Relaxed surfaces of Ni2PGe2 (P21/m)

Miller indices refer to the conventional cell with roughly a = 8.4 Å, b = 3.4 Å, c = 5.0 Å, beta = 98.9°. A slab's termination, or an adsorbate's site, needn't be the most stable one. Unless it was free, the lattice is the bulk crystal's, which may come from another functional.

A (100) slab (8 Ge, 8 Ni and 4 P atoms), relaxed in r2SCAN:
20
Lattice="3.4543 0 0 0 4.9621 0 0 0 30.1311" pbc="T T F"
Ge 2.591 1.111 7.423
Ge 0.864 4.27 8.324
Ni 2.591 2.795 9.216
Ni 2.591 0.349 9.794
P 0.864 1.784 10.303
P 2.591 3.806 11.402
Ni 0.864 0.242 11.817
Ni 0.864 2.716 12.42
Ge 2.591 1.248 13.262
Ge 0.864 3.33 14.701
Ge 2.591 0.029 15.43
Ge 0.864 2.112 16.869
Ni 2.591 0.643 17.711
Ni 2.591 3.118 18.314
P 0.864 4.516 18.729
P 2.591 1.575 19.828
Ni 0.864 3.01 20.337
Ni 0.864 0.565 20.915
Ge 2.591 4.052 21.808
Ge 0.864 2.249 22.708
